Relaxed point defects in CuGePS (Pca21)

Each is one defect in a periodic cell, named by the atoms that it adds and removes. Nearby atoms may have rearranged, and its site needn't be the most stable one. Unless it was free, the lattice is the bulk crystal's, which may come from another functional.

One P vacancy (Cu16Ge16P15S16, charge -3), loosely relaxed in r2SCAN:
63
Lattice="-6.4753 -7.4856 6.1819 6.4753 -7.4856 6.1819 -6.4753 7.4856 6.1819" pbc="T T T"
S 0.463 -2.841 2.383
Ge -0.265 -0.687 2.89
P -0.542 -1.065 5.334
P -3.81 -6.473 5.392
P 2.733 -6.489 5.372
P -3.744 1 5.356
S -0.474 -4.677 5.46
S -3.749 -2.84 5.471
Ge 0.513 -6.554 6.11
Ge -2.71 -0.978 6.113
Ge -5.972 0.945 6.087
Cu 3.843 -4.741 6.192
Cu -2.654 -4.761 6.274
Cu -5.93 -2.77 6.257
Cu 0.578 -2.754 6.277
Cu -2.646 2.721 6.257
Cu -5.904 4.741 6.28
Ge -6.007 -6.492 6.477
P 3.837 -8.569 8.483
P -2.815 -8.393 8.492
P 0.528 -6.478 8.476
S 3.73 -4.734 8.489
P -2.729 -1.025 8.475
P -5.955 1.025 8.466
S -2.746 2.85 8.546
S 0.481 -10.299 8.55
S -2.638 -4.595 8.557
S -5.966 -2.872 8.555
S 0.553 -2.822 8.559
Ge -4.095 -6.338 9.034
Ge -0.582 -8.429 9.175
Ge 2.759 -6.643 9.168
Ge -6.956 -0.967 9.197
Ge -0.502 -0.972 9.231
Ge -3.724 0.961 9.19
Cu -3.831 -10.198 9.329
Cu -7.052 2.748 9.346
Cu 2.657 -10.244 9.362
Cu -0.521 -4.744 9.376
Cu -3.786 -2.761 9.359
Cu -7.301 -4.417 9.528
P -3.755 -6.48 11.506
S -0.477 -12.148 11.602
S -3.729 -10.314 11.629
P -0.524 -8.52 11.55
S -3.732 -2.844 11.647
P -7.005 -1.042 11.564
P -0.485 -0.982 11.558
S -6.922 -4.711 11.697
S -0.493 -4.658 11.651
S -10.188 -2.845 11.651
Ge -2.752 -8.414 12.274
Ge -5.933 -6.643 12.304
Ge -2.687 -0.984 12.305
Ge -9.24 -0.927 12.319
Cu -2.676 -4.769 12.449
Cu -5.891 -2.749 12.458
P -2.693 -8.536 14.647
P -5.952 -6.488 14.659
S -2.756 -4.684 14.742
Ge -3.732 -6.57 15.423
Cu -3.749 -10.276 15.549
Cu -7.05 -4.745 15.508

One P vacancy (Cu16Ge16P15S16, charge -1), loosely relaxed in r2SCAN:
63
Lattice="-6.4753 -7.4856 6.1819 6.4753 -7.4856 6.1819 -6.4753 7.4856 6.1819" pbc="T T T"
S 0.455 -2.8 2.378
Ge -0.268 -0.702 2.964
P -3.808 -6.459 5.395
P 2.738 -6.469 5.373
P -0.523 -1.053 5.358
P -3.748 1.022 5.362
S -0.493 -4.664 5.462
S -3.73 -2.836 5.467
Ge 0.513 -6.549 6.094
Ge -2.72 -0.957 6.106
Ge -5.978 0.96 6.088
Cu 3.859 -4.725 6.195
Cu -5.914 -2.768 6.247
Cu -2.645 -4.752 6.284
Cu 0.587 -2.759 6.274
Cu -2.643 2.744 6.252
Cu -5.899 4.738 6.27
Ge -6.031 -6.444 6.442
S 0.534 -10.273 8.545
P -2.777 -8.492 8.471
P 3.855 -8.523 8.483
P 0.512 -6.462 8.463
S 3.746 -4.708 8.489
S -5.955 -2.857 8.541
P -2.716 -1.046 8.473
P -5.958 1.036 8.464
S -2.734 2.822 8.537
S -2.777 -4.739 8.558
S 0.485 -2.846 8.556
Ge -0.549 -8.423 9.186
Ge -4.059 -6.584 9.167
Ge 2.751 -6.6 9.179
Ge -6.968 -0.964 9.196
Ge -0.501 -0.956 9.24
Ge -3.724 0.938 9.193
Cu -3.848 -10.256 9.312
Cu -3.776 -2.812 9.323
Cu 2.686 -10.23 9.362
Cu -0.607 -4.743 9.358
Cu -7.048 2.76 9.361
Cu -7.275 -4.4 9.524
S -0.484 -12.11 11.566
S -3.741 -10.325 11.622
P -0.516 -8.513 11.554
P -3.728 -6.466 11.561
S -0.497 -4.638 11.641
S -10.198 -2.845 11.629
S -3.722 -2.835 11.633
P -7.004 -1.045 11.563
P -0.476 -0.965 11.571
S -6.921 -4.7 11.695
Ge -2.748 -8.44 12.279
Ge -5.931 -6.615 12.324
Ge -2.689 -0.968 12.294
Ge -9.244 -0.928 12.293
Cu -2.651 -4.729 12.464
Cu -5.873 -2.748 12.451
P -2.716 -8.55 14.65
P -5.945 -6.472 14.667
S -2.75 -4.673 14.747
Ge -3.728 -6.569 15.425
Cu -3.808 -10.29 15.518
Cu -7.035 -4.703 15.475

One Cu vacancy (Cu15Ge16P16S16, charge -1), relaxed in r2SCAN:
63
Lattice="-6.4753 -7.4856 6.1819 6.4753 -7.4856 6.1819 -6.4753 7.4856 6.1819" pbc="T T T"
S 0.493 -2.832 2.375
Ge -0.496 -0.946 3.015
P -3.761 -6.45 5.377
P 2.724 -6.444 5.379
P -0.507 -1.024 5.38
P -3.747 1.028 5.386
S -0.501 -4.652 5.477
S -3.77 -2.803 5.468
Ge -5.998 -6.531 6.092
Ge 0.499 -6.531 6.116
Ge -2.74 -0.983 6.089
Ge -5.98 0.898 6.106
Cu -2.688 -4.693 6.246
Cu 3.853 -4.741 6.264
Cu 0.586 -2.745 6.276
Cu -2.649 2.748 6.276
Cu -5.894 4.719 6.277
S 0.484 -10.313 8.55
P -2.725 -8.515 8.478
P 3.751 -8.518 8.469
P 0.515 -6.451 8.48
P -5.965 -6.45 8.466
S -2.753 -4.644 8.548
S -6.011 -2.805 8.478
P -2.731 -1.04 8.468
P -5.966 1.029 8.477
S 3.733 -4.651 8.559
S 0.489 -2.836 8.559
S -2.741 2.834 8.557
Ge -0.502 -8.435 9.223
Ge -3.739 -6.527 9.191
Ge 2.741 -6.527 9.202
Ge -6.961 -0.98 9.195
Ge -0.509 -0.956 9.194
Ge -3.738 0.952 9.192
Cu -7.024 -4.69 9.341
Cu -3.887 -2.742 9.343
Cu -3.817 -10.235 9.373
Cu 2.652 -10.22 9.387
Cu -0.592 -4.738 9.374
Cu -7.061 2.75 9.374
P -0.475 -8.6 11.575
P -3.74 -6.459 11.558
S -6.96 -4.656 11.636
S -3.736 -2.833 11.64
P -0.515 -1.054 11.559
P -6.991 -1.027 11.566
S -0.47 -12.149 11.662
S -3.723 -10.313 11.656
S -0.482 -4.681 11.658
S -10.199 -2.828 11.655
Ge -2.698 -8.437 12.287
Ge -5.962 -6.533 12.292
Ge -2.739 -0.953 12.283
Ge -9.21 -0.939 12.295
Cu -2.652 -4.737 12.457
Cu -5.898 -2.749 12.454
P -2.72 -8.51 14.659
P -5.963 -6.45 14.656
S -2.749 -4.646 14.741
Ge -3.737 -6.531 15.376
Cu -3.819 -10.234 15.553
Cu -7.053 -4.744 15.581

One Ge vacancy (Cu16Ge15P16S16, charge -4), relaxed in r2SCAN:
63
Lattice="-6.4753 -7.4856 6.1819 6.4753 -7.4856 6.1819 -6.4753 7.4856 6.1819" pbc="T T T"
S 0.484 -2.814 2.376
Ge -0.414 -0.841 2.994
P -4.049 -6.513 5.434
P 2.757 -6.471 5.407
P -0.523 -1.021 5.376
P -3.767 1.02 5.365
S -0.526 -4.669 5.471
S -3.741 -2.847 5.466
Ge 0.516 -6.546 6.073
Ge -2.74 -0.971 6.108
Ge -6.006 1.004 6.08
Cu -2.743 -4.862 6.246
Cu 3.934 -4.754 6.204
Cu -5.954 -2.767 6.222
Cu -5.942 4.865 6.244
Cu 0.556 -2.749 6.277
Cu -2.672 2.749 6.267
P -5.921 -6.479 8.239
P -2.728 -8.491 8.441
P 3.815 -8.521 8.437
S 0.505 -10.3 8.547
P 0.528 -6.454 8.456
S 3.75 -4.67 8.533
S -5.982 -2.838 8.537
P -2.713 -1.028 8.477
P -5.958 1.03 8.461
S -2.755 -4.705 8.559
S 0.496 -2.817 8.557
S -2.742 2.814 8.551
Ge -0.517 -8.43 9.187
Ge -3.859 -6.556 9.211
Ge 2.765 -6.554 9.167
Ge -6.965 -0.968 9.203
Ge -3.737 0.943 9.224
Cu -6.988 -4.831 9.336
Cu -3.806 -2.767 9.35
Ge -0.518 -0.962 9.347
Cu -3.815 -10.226 9.353
Cu 2.692 -10.22 9.358
Cu -0.58 -4.736 9.355
Cu -7.051 2.753 9.364
S -3.759 -10.315 11.645
P -0.493 -8.497 11.561
P -3.732 -6.475 11.586
S -6.967 -4.692 11.642
S -0.49 -4.574 11.638
S -3.776 -2.864 11.64
P -7.005 -1.043 11.564
P -0.452 -0.772 11.633
S -0.435 -12.119 11.669
S -10.194 -2.813 11.66
Ge -2.627 -1.014 12.221
Ge -9.27 -0.832 12.229
Ge -2.725 -8.455 12.293
Ge -5.953 -6.559 12.347
Cu -2.654 -4.733 12.454
Cu -5.917 -2.758 12.459
P -2.716 -8.509 14.658
P -5.954 -6.473 14.704
S -2.744 -4.666 14.738
Ge -3.721 -6.54 15.519
Cu -3.795 -10.248 15.551
Cu -7.037 -4.73 15.633

One Ge vacancy (Cu16Ge15P16S16, charge -2, atomic moments summing to 1.6 μB), relaxed in r2SCAN:
63
Lattice="-6.4753 -7.4856 6.1819 6.4753 -7.4856 6.1819 -6.4753 7.4856 6.1819" pbc="T T T"
S 0.485 -2.817 2.373
Ge -0.414 -0.847 3.003
P -4.006 -6.491 5.432
P 2.746 -6.462 5.408
P -0.525 -1.039 5.379
P -3.751 1.026 5.374
S -0.526 -4.681 5.462
S -3.742 -2.846 5.461
Ge 0.505 -6.557 6.093
Ge -2.738 -0.968 6.12
Ge -5.983 0.982 6.1
Cu -2.71 -4.824 6.247
Cu 3.873 -4.683 6.224
Cu -5.944 -2.814 6.222
Cu -5.935 4.802 6.229
Cu 0.553 -2.774 6.272
Cu -2.654 2.754 6.267
P -5.925 -6.483 8.249
S 0.517 -10.307 8.54
P -2.731 -8.492 8.457
P 3.816 -8.517 8.457
P 0.525 -6.457 8.467
S 3.747 -4.663 8.547
S -5.973 -2.841 8.544
P -2.709 -1.032 8.487
P -5.95 1.03 8.473
S -2.755 -4.696 8.56
S 0.493 -2.825 8.558
S -2.733 2.824 8.552
Ge -0.514 -8.439 9.186
Ge 2.764 -6.553 9.176
Ge -3.855 -6.546 9.206
Ge -6.968 -0.968 9.203
Ge -3.726 0.946 9.222
Cu -3.824 -10.235 9.347
Cu -6.994 -4.821 9.322
Ge -0.505 -0.962 9.326
Cu 2.691 -10.227 9.354
Cu -0.583 -4.735 9.358
Cu -3.804 -2.772 9.353
Cu -7.05 2.757 9.356
S -0.535 -12.083 11.605
S -3.763 -10.311 11.637
P -0.507 -8.517 11.565
P -3.745 -6.469 11.581
S -6.958 -4.682 11.638
S -0.507 -4.608 11.64
S -3.745 -2.826 11.644
P -7.017 -1.043 11.568
P -0.407 -0.799 11.63
S -10.197 -2.828 11.66
Ge -2.738 -8.44 12.309
Ge -5.968 -6.559 12.327
Ge -2.614 -0.971 12.254
Ge -9.285 -0.856 12.254
Cu -2.669 -4.72 12.445
Cu -5.902 -2.76 12.445
P -2.724 -8.507 14.671
P -5.945 -6.479 14.683
S -2.739 -4.663 14.738
Ge -3.716 -6.533 15.504
Cu -3.804 -10.249 15.55
Cu -7.029 -4.72 15.589

One Ge vacancy (Cu16Ge15P16S16, charge -3, atomic moments summing to 0.8 μB), relaxed in r2SCAN:
63
Lattice="-6.4753 -7.4856 6.1819 6.4753 -7.4856 6.1819 -6.4753 7.4856 6.1819" pbc="T T T"
S 0.487 -2.811 2.375
Ge -0.415 -0.841 2.995
P -4.023 -6.499 5.424
P 2.74 -6.497 5.408
P -0.52 -1.025 5.376
P -3.756 1.02 5.367
S -0.512 -4.667 5.47
S -3.73 -2.844 5.468
Ge 0.504 -6.552 6.083
Ge -2.731 -0.966 6.117
Ge -5.983 0.985 6.099
Cu -2.719 -4.856 6.237
Cu 3.852 -4.719 6.223
Cu -5.937 -2.799 6.21
Cu -5.938 4.832 6.239
Cu 0.556 -2.753 6.28
Cu -2.67 2.751 6.268
P -5.923 -6.474 8.253
P -2.732 -8.486 8.445
P 3.816 -8.518 8.444
S 0.517 -10.3 8.543
P 0.525 -6.456 8.462
S 3.745 -4.666 8.546
S -5.975 -2.839 8.542
P -2.708 -1.03 8.484
P -5.952 1.033 8.473
S -2.745 -4.702 8.553
S 0.495 -2.814 8.562
S -2.74 2.821 8.553
Ge -0.519 -8.435 9.181
Ge 2.763 -6.555 9.169
Ge -3.853 -6.542 9.206
Ge -6.965 -0.968 9.204
Ge -3.73 0.942 9.224
Cu -3.819 -10.227 9.349
Cu -6.992 -4.821 9.338
Cu -3.796 -2.775 9.347
Ge -0.514 -0.963 9.349
Cu 2.698 -10.222 9.359
Cu -0.576 -4.736 9.358
Cu -7.048 2.758 9.363
S -0.552 -12.05 11.611
S -3.759 -10.311 11.641
P -0.5 -8.508 11.559
P -3.734 -6.477 11.583
S -6.968 -4.683 11.646
S -0.49 -4.605 11.641
S -3.77 -2.871 11.638
P -7.014 -1.043 11.566
P -0.443 -0.778 11.643
S -10.195 -2.816 11.663
Ge -2.626 -1.027 12.23
Ge -9.279 -0.837 12.236
Ge -2.727 -8.448 12.308
Ge -5.96 -6.552 12.333
Cu -2.654 -4.738 12.453
Cu -5.91 -2.753 12.454
P -2.72 -8.508 14.669
P -5.94 -6.484 14.69
S -2.737 -4.66 14.737
Ge -3.706 -6.533 15.514
Cu -3.798 -10.248 15.555
Cu -7.027 -4.732 15.595

One interstitial S atom (Cu16Ge16P16S17, charge -2), loosely relaxed in r2SCAN:
65
Lattice="-6.4753 -7.4856 6.1819 6.4753 -7.4856 6.1819 -6.4753 7.4856 6.1819" pbc="T T T"
S 0.517 -2.849 2.356
Ge -0.524 -1.002 3.01
S -3.815 -2.825 5.341
P -3.726 -6.465 5.424
S -0.4 -4.684 5.425
P -0.535 -1.076 5.381
P -3.717 0.981 5.405
Ge -5.979 -6.572 6.128
Ge 0.565 -6.568 6.115
Cu -2.594 -4.634 6.1
Ge -2.747 -1.042 6.128
Ge -5.951 0.91 6.108
Cu 3.812 -4.801 6.237
Cu -5.936 -2.793 6.237
Cu 0.616 -2.747 6.276
Cu -2.673 2.729 6.308
Cu -5.918 4.688 6.252
S -2.27 -3.692 8.231
P 3.755 -8.572 8.444
P -6.127 -6.515 8.439
P -2.667 -8.534 8.45
P 0.544 -6.492 8.487
S 3.618 -4.679 8.502
S -6.146 -2.864 8.505
P -2.693 -1.494 8.474
P -5.786 1.011 8.451
S -2.496 -6.435 8.557
S 0.766 -2.739 8.551
S -2.724 3.049 8.567
Ge -3.442 0.929 9.052
Ge -0.436 -8.56 9.163
Ge 2.755 -6.599 9.206
Ge -0.485 -1.027 9.192
Ge -6.91 -0.882 9.187
Cu 2.722 -10.322 9.276
Cu -6.919 2.697 9.333
Cu -3.839 -10.133 9.402
Cu -7.258 -4.813 9.385
Cu -0.353 -4.603 9.362
Cu -4.133 -3.105 9.476
Ge -4.316 -5.518 9.575
P -0.528 -8.538 11.537
P -0.504 -1.059 11.548
P -6.949 -1.049 11.54
P -3.733 0.984 11.476
S -0.506 -12.182 11.643
S -6.995 -4.711 11.647
S -0.495 -4.701 11.628
S -10.215 -2.879 11.64
S -3.706 -10.362 11.661
P -3.846 -6.494 11.661
S -3.692 -2.887 11.691
Ge -2.754 -8.457 12.282
Ge -9.178 -1.031 12.276
Ge -2.727 -0.953 12.267
Ge -6.015 -6.589 12.385
Cu -5.887 -2.802 12.406
Cu -2.643 -4.817 12.51
P -2.634 -8.472 14.658
P -6.021 -6.483 14.731
S -5.89 -2.92 14.692
S -2.645 -4.727 14.784
Ge -3.746 -6.556 15.411
Cu -7.063 -4.723 15.549
Cu -3.619 -10.191 15.593

One interstitial P atom (Cu16Ge16P17S16, charge +1), loosely relaxed in r2SCAN:
65
Lattice="-6.4753 -7.4856 6.1819 6.4753 -7.4856 6.1819 -6.4753 7.4856 6.1819" pbc="T T T"
S 0.499 -2.833 2.387
Ge -0.489 -0.983 3.03
P -3.771 -6.425 5.385
P 2.712 -6.442 5.393
S -3.705 -2.848 5.424
P -0.521 -1.037 5.394
P -3.756 1.037 5.398
S -0.488 -4.638 5.529
Ge -5.986 -6.524 6.121
Ge 0.504 -6.531 6.135
Ge -2.746 -0.955 6.11
Ge -5.975 1.015 6.148
Cu -5.983 -2.837 6.159
Cu -2.652 -4.732 6.281
Cu 3.776 -4.716 6.292
Cu 0.595 -2.737 6.289
Cu -2.68 2.76 6.297
Cu -5.899 4.741 6.284
P -5.419 -1.683 8.054
S -5.681 -3.705 8.331
S 0.502 -10.288 8.505
P -2.737 -8.508 8.479
P 3.772 -8.517 8.462
P -5.951 -6.523 8.481
P 0.545 -6.461 8.488
P -2.671 -0.988 8.49
P -5.975 1.365 8.497
S -2.591 -4.694 8.561
S 3.689 -4.639 8.564
S 0.547 -2.808 8.561
S -2.731 2.863 8.564
Ge -0.503 -8.429 9.176
Ge 2.75 -6.551 9.213
Ge -3.711 -6.516 9.203
Ge -0.444 -0.934 9.217
Ge -7.049 -0.587 9.23
Ge -3.759 1.012 9.211
Cu 2.649 -10.221 9.336
Cu -3.743 -2.798 9.315
Cu -3.819 -10.226 9.375
Cu -0.476 -4.719 9.383
Cu -7.209 -4.922 9.453
Cu -7.172 2.933 9.477
P -7.007 -1.002 11.542
S -0.581 -12.173 11.585
P -0.547 -8.469 11.554
P -3.76 -6.428 11.563
S -0.507 -4.62 11.641
S -3.735 -2.813 11.615
P -0.502 -1.021 11.574
S -3.737 -10.301 11.653
S -7.003 -4.657 11.667
S -10.208 -2.818 11.675
Ge -2.767 -8.416 12.299
Ge -5.983 -6.534 12.29
Ge -9.229 -0.927 12.296
Ge -2.732 -0.933 12.282
Cu -2.664 -4.71 12.443
Cu -5.899 -2.743 12.388
P -5.97 -6.415 14.646
P -2.739 -8.475 14.669
S -2.764 -4.636 14.723
Ge -3.776 -6.495 15.382
Cu -7.048 -4.681 15.5
Cu -3.791 -10.2 15.598

One interstitial P atom (Cu16Ge16P17S16, charge +3), loosely relaxed in r2SCAN:
65
Lattice="-6.4753 -7.4856 6.1819 6.4753 -7.4856 6.1819 -6.4753 7.4856 6.1819" pbc="T T T"
S 0.474 -2.809 2.387
Ge -0.508 -0.926 3.018
P 2.704 -6.462 5.399
S -3.73 -2.805 5.444
P -0.523 -1.043 5.375
P -3.781 1.046 5.387
S -0.498 -4.667 5.475
Ge -6.023 -6.569 6.087
Ge 0.489 -6.56 6.139
Ge -2.71 -0.866 6.147
Ge -6.002 0.973 6.126
Cu -2.613 -4.804 6.233
Cu -6.01 -2.773 6.212
Cu 3.784 -4.735 6.286
Cu 0.563 -2.761 6.274
Cu -2.659 2.745 6.278
Cu -5.897 4.734 6.299
P -4.505 -4.109 7.342
P -5.931 -6.388 8.438
S 0.475 -10.322 8.526
P -2.736 -8.606 8.477
P 3.742 -8.533 8.483
P 0.513 -6.474 8.488
S 0.503 -2.805 8.542
P -2.762 -1.06 8.487
P -5.984 1.116 8.483
S -2.544 -4.766 8.634
S 3.711 -4.67 8.558
S -6.172 -2.727 8.585
S -2.784 2.805 8.553
Ge -0.515 -8.453 9.192
Ge -3.734 -6.655 9.235
Ge 2.733 -6.552 9.207
Ge -0.522 -0.956 9.208
Ge -3.774 0.941 9.223
Cu 2.616 -10.298 9.28
Cu -3.921 -2.884 9.266
Ge -7.088 -0.761 9.253
Cu -3.856 -10.294 9.389
Cu -7.091 -4.735 9.375
Cu -7.092 2.815 9.398
Cu -0.377 -4.693 9.46
P -10.273 0.957 11.523
S -0.567 -12.173 11.594
P -0.569 -8.475 11.552
P -3.768 -6.469 11.584
S -6.993 -4.667 11.644
S -3.768 -2.858 11.582
P -0.544 -1.066 11.565
P -7.022 -1.034 11.575
S -3.762 -10.344 11.654
S -0.519 -4.629 11.691
S -10.235 -2.875 11.654
Ge -2.784 -8.464 12.302
Ge -6.002 -6.54 12.296
Ge -9.242 -1.011 12.299
Ge -2.773 -0.979 12.282
Cu -5.904 -2.769 12.42
Cu -2.688 -4.732 12.456
P -2.78 -8.53 14.664
P -6.028 -6.437 14.654
S -2.752 -4.679 14.733
Ge -3.8 -6.543 15.342
Cu -7.114 -4.694 15.509
Cu -3.832 -10.267 15.566

One interstitial P atom (Cu16Ge16P17S16, charge -1), loosely relaxed in r2SCAN:
65
Lattice="-6.4753 -7.4856 6.1819 6.4753 -7.4856 6.1819 -6.4753 7.4856 6.1819" pbc="T T T"
S 0.519 -2.787 2.391
Ge -0.468 -0.929 3.03
P 2.694 -6.452 5.375
P -3.784 -6.411 5.359
S -3.655 -2.845 5.399
P -0.513 -1.019 5.402
P -3.765 1.02 5.407
S -0.485 -4.636 5.538
Ge -5.998 -6.53 6.1
Ge 0.494 -6.549 6.129
Cu -5.84 -2.905 6.123
Ge -2.736 -0.95 6.144
Ge -5.97 0.929 6.218
Cu -2.652 -4.747 6.284
Cu 3.763 -4.734 6.291
Cu 0.6 -2.728 6.29
Cu -2.692 2.752 6.296
Cu -5.931 4.716 6.29
P -5.479 -1.547 8.041
S -5.682 -3.609 8.398
S 0.48 -10.277 8.503
P -2.745 -8.521 8.453
P 3.793 -8.496 8.46
P -5.939 -6.47 8.464
P 0.546 -6.482 8.474
P -2.719 -1.05 8.515
P -5.982 1.462 8.532
S -2.555 -4.734 8.558
S 3.683 -4.64 8.562
S 0.548 -2.828 8.564
S -2.74 2.829 8.569
Ge -0.553 -8.418 9.196
Ge 2.738 -6.551 9.213
Ge -3.703 -6.529 9.182
Ge -0.459 -0.929 9.174
Ge -7.054 -0.52 9.21
Ge -3.804 0.965 9.205
Cu 2.639 -10.191 9.309
Cu -3.794 -10.237 9.381
Cu -7.22 -4.919 9.439
Cu -0.435 -4.744 9.403
Cu -3.691 -2.884 9.392
Cu -7.188 3.03 9.492
P -3.752 -6.444 11.549
P -7.04 -0.998 11.509
S -0.584 -12.192 11.58
P -0.492 -8.548 11.574
S -3.746 -2.829 11.645
P -0.501 -1.035 11.551
S -3.729 -10.299 11.662
S -7.012 -4.66 11.665
S -0.489 -4.681 11.653
S -10.24 -2.845 11.658
Ge -2.721 -8.422 12.304
Ge -5.971 -6.522 12.293
Ge -9.264 -0.937 12.269
Ge -2.73 -0.94 12.274
Cu -2.658 -4.725 12.439
Cu -5.93 -2.728 12.382
P -5.956 -6.404 14.646
P -2.754 -8.446 14.679
S -2.751 -4.609 14.714
Ge -3.784 -6.462 15.378
Cu -7.051 -4.689 15.493
Cu -3.807 -10.181 15.592

One interstitial P atom (Cu16Ge16P17S16, charge -3), loosely relaxed in r2SCAN:
65
Lattice="-6.4753 -7.4856 6.1819 6.4753 -7.4856 6.1819 -6.4753 7.4856 6.1819" pbc="T T T"
S 0.443 -2.855 2.41
Ge -0.516 -0.913 2.986
P -3.848 -6.478 5.39
P 2.678 -6.47 5.351
S -3.864 -2.813 5.419
P -0.599 -1.081 5.358
P -3.783 1.004 5.394
S -0.551 -4.692 5.484
Ge 0.48 -6.556 6.121
Ge -2.793 -0.993 6.134
Ge -6.018 0.938 6.112
Ge -6.098 -6.538 6.188
Cu 3.76 -4.757 6.26
Cu -2.797 -4.73 6.302
Cu 0.541 -2.752 6.296
Cu -6.002 -2.749 6.295
Cu -2.715 2.737 6.297
Cu -5.923 4.747 6.315
P -4.019 -5.043 8.311
S -2.087 -3.671 8.256
P 3.717 -8.558 8.463
P -2.747 -8.511 8.515
P 0.497 -6.524 8.471
P -5.938 -6.426 8.471
S 3.645 -4.681 8.54
P -2.802 -1.064 8.51
P -5.953 1.073 8.479
S -6.099 -2.795 8.568
S 0.71 -2.74 8.587
S -2.774 2.977 8.565
Ge -3.69 1.034 9.147
Ge -0.52 -8.565 9.161
Ge 2.714 -6.589 9.198
Ge -0.533 -1.003 9.2
Ge -7.012 -0.877 9.21
Cu 2.647 -10.279 9.343
Cu -3.886 -10.187 9.406
Cu -7.196 -4.797 9.352
Cu -0.516 -4.792 9.422
Cu -3.944 -2.896 9.406
Cu -7.095 2.733 9.394
Ge -2.618 -6.33 9.537
P -0.576 -8.527 11.536
S -0.566 -12.134 11.632
P -3.811 -6.49 11.579
S -7.048 -4.675 11.615
P -7.034 -1.034 11.572
P -0.55 -1.047 11.557
S -3.779 -10.329 11.67
S -0.51 -4.629 11.7
S -3.759 -2.885 11.663
S -10.232 -2.833 11.698
Ge -2.797 -8.421 12.314
Ge -6.043 -6.569 12.279
Ge -2.78 -0.97 12.28
Cu -5.942 -2.787 12.406
Ge -9.251 -0.942 12.36
Cu -2.705 -4.788 12.526
P -2.723 -8.494 14.677
P -6.077 -6.477 14.661
S -5.951 -2.918 14.693
S -2.791 -4.732 14.801
Ge -3.865 -6.603 15.408
Cu -7.106 -4.733 15.544
Cu -3.67 -10.23 15.631

One interstitial P atom (Cu16Ge16P17S16, charge +2, atomic moments summing to 0.7 μB), loosely relaxed in r2SCAN:
65
Lattice="-6.4753 -7.4856 6.1819 6.4753 -7.4856 6.1819 -6.4753 7.4856 6.1819" pbc="T T T"
S 0.474 -2.807 2.384
Ge -0.502 -0.922 3.014
P 2.697 -6.483 5.4
P -0.527 -1.044 5.377
P -3.784 1.046 5.382
S -0.456 -4.661 5.452
S -3.734 -2.837 5.473
Ge 0.488 -6.562 6.134
Ge -6.011 -6.517 6.106
Ge -2.713 -0.861 6.149
Ge -6.002 0.974 6.133
Cu -2.536 -4.901 6.255
Cu 3.752 -4.748 6.284
Cu -6.103 -2.769 6.273
Cu 0.57 -2.748 6.282
Cu -2.661 2.735 6.275
Cu -5.893 4.748 6.295
P -4.368 -3.971 7.283
S 0.469 -10.323 8.541
P -2.751 -8.621 8.478
P 3.749 -8.546 8.484
P 0.53 -6.48 8.486
P -5.949 -6.388 8.459
S 0.494 -2.811 8.547
P -2.741 -1.031 8.485
P -5.992 1.098 8.486
S -2.802 2.806 8.548
S -2.487 -4.854 8.616
S 3.71 -4.675 8.554
S -6.211 -2.708 8.607
Ge -0.529 -8.449 9.185
Ge -3.743 -6.659 9.22
Ge 2.745 -6.563 9.2
Cu -3.888 -2.815 9.243
Ge -0.512 -0.951 9.218
Ge -3.784 0.942 9.225
Cu 2.618 -10.313 9.261
Ge -7.119 -0.779 9.252
Cu -3.863 -10.301 9.393
Cu -7.102 -4.729 9.389
Cu -7.091 2.809 9.371
Cu -0.356 -4.707 9.475
P -0.573 -8.465 11.546
P -10.266 0.938 11.52
S -0.6 -12.161 11.594
P -3.78 -6.466 11.572
S -10.235 -2.898 11.645
S -3.762 -2.852 11.569
P -7.029 -1.036 11.581
P -0.521 -1.034 11.577
S -3.763 -10.335 11.66
S -6.992 -4.653 11.651
S -0.518 -4.627 11.7
Ge -2.789 -8.451 12.299
Ge -6.012 -6.535 12.291
Ge -9.252 -1.031 12.296
Ge -2.757 -0.987 12.281
Cu -2.697 -4.731 12.443
Cu -5.896 -2.759 12.435
P -6.04 -6.434 14.649
P -2.813 -8.519 14.66
S -2.758 -4.69 14.728
Ge -3.819 -6.545 15.343
Cu -7.126 -4.703 15.51
Cu -3.838 -10.274 15.56

One interstitial P atom (Cu16Ge16P17S16, charge -2, atomic moments summing to 0.7 μB), loosely relaxed in r2SCAN:
65
Lattice="-6.4753 -7.4856 6.1819 6.4753 -7.4856 6.1819 -6.4753 7.4856 6.1819" pbc="T T T"
S 0.442 -2.856 2.407
Ge -0.521 -0.926 2.991
P 2.69 -6.459 5.368
S -3.858 -2.818 5.42
P -0.592 -1.073 5.369
P -3.78 1.009 5.393
S -0.542 -4.696 5.475
Ge 0.483 -6.558 6.123
Ge -2.796 -0.994 6.126
Ge -6.011 0.946 6.108
Ge -6.114 -6.534 6.18
Cu -2.784 -4.783 6.282
Cu 3.761 -4.736 6.277
Cu 0.539 -2.756 6.302
Cu -5.998 -2.747 6.285
Cu -2.698 2.73 6.3
Cu -5.925 4.75 6.31
S -2.117 -3.713 8.207
P -4.03 -5.025 8.309
P 3.714 -8.558 8.468
P -2.756 -8.517 8.519
P -5.941 -6.461 8.461
P 0.506 -6.523 8.482
P -2.794 -1.024 8.5
P -5.951 1.065 8.471
S 3.659 -4.673 8.554
S -6.101 -2.803 8.562
S 0.674 -2.739 8.596
S -2.782 2.95 8.569
Ge -0.525 -8.559 9.164
Ge 2.726 -6.581 9.2
Ge -0.529 -0.975 9.202
Ge -7.007 -0.883 9.215
Ge -3.708 1.031 9.173
Cu 2.632 -10.267 9.35
Cu -3.89 -10.199 9.402
Cu -7.166 -4.813 9.358
Cu -0.552 -4.806 9.42
Cu -3.938 -2.853 9.362
Cu -7.082 2.733 9.385
Ge -2.636 -6.338 9.546
P -0.581 -8.514 11.548
S -0.571 -12.128 11.63
P -3.801 -6.481 11.597
S -7.028 -4.695 11.627
S -3.758 -2.881 11.642
P -7.029 -1.037 11.575
P -0.563 -1.043 11.564
P -10.341 0.969 11.556
S -3.779 -10.316 11.671
S -0.511 -4.626 11.703
S -10.231 -2.843 11.704
Ge -2.798 -8.418 12.326
Ge -6.024 -6.578 12.287
Ge -2.787 -0.973 12.284
Cu -5.936 -2.792 12.408
Ge -9.245 -0.959 12.362
Cu -2.701 -4.773 12.526
P -2.725 -8.504 14.686
P -6.063 -6.458 14.664
S -5.959 -2.91 14.693
S -2.776 -4.7 14.799
Ge -3.831 -6.573 15.387
Cu -7.108 -4.722 15.543
Cu -3.7 -10.231 15.638
